Relaxed surfaces of Cu2ZrTe3 (C2/m)

Miller indices refer to the conventional cell with roughly a = 20.5 Å, b = 4.1 Å, c = 7.4 Å, beta = 99.1°. A slab's termination, or an adsorbate's site, needn't be the most stable one. Unless it was free, the lattice is the bulk crystal's, which may come from another functional.

A (20-1) slab with H2O added as an adsorbate (Cu16H2OTe24Zr8), relaxed in r2SCAN+rVV10 with the first 30 atoms held:
51
Lattice="8.1247 0 0 2.0312 11.5818 0 0 0 25.6554" pbc="T T F"
Te 2.031 7.296 6.242
Te 6.094 7.296 6.242
Te 2.031 3.227 6.618
Te 6.094 3.227 6.618
Zr 4.062 5.403 7.002
Zr 8.125 5.403 7.002
Te 4.062 10.669 7.141
Te 8.125 10.669 7.141
Cu 2.031 9.3 8.041
Cu 6.094 9.3 8.041
Cu 2.031 1.377 8.419
Cu 6.094 1.377 8.419
Cu 4.062 3.042 8.448
Cu 8.125 3.042 8.448
Cu 2.031 6.703 8.771
Cu 6.094 6.703 8.771
Te 4.062 5.363 9.707
Te 8.125 5.363 9.707
Zr 4.062 10.523 9.895
Zr 8.125 10.523 9.895
Te 4.062 1.18 10.195
Te 8.125 1.18 10.195
Te 2.031 8.626 10.551
Te 6.094 8.626 10.551
Te 2.031 3.725 12.605
Te 6.094 3.725 12.605
Te 4.062 11.171 12.96
Te 8.125 11.171 12.96
Zr 4.062 1.828 13.26
Zr 8.125 1.828 13.26
Te 4.059 7.005 13.479
Te 8.119 6.975 13.453
Cu 2.048 5.652 14.395
Cu 6.067 5.656 14.398
Cu 4.057 9.299 14.737
Cu 8.134 9.305 14.692
Cu 2.031 10.969 14.715
Cu 6.094 10.977 14.718
Cu 2.026 3.039 15.107
Cu 6.095 3.039 15.109
Te 4.06 1.679 16.015
Te 8.124 1.668 16.012
Zr 4.039 6.933 16.236
Zr 8.132 6.951 16.152
Te 2 9.148 16.531
Te 6.126 9.144 16.519
Te 2 5.016 16.907
Te 6.118 5.027 16.913
O 4.059 7.386 18.593
H 4.431 8.26 18.778
H 4.628 6.747 19.042
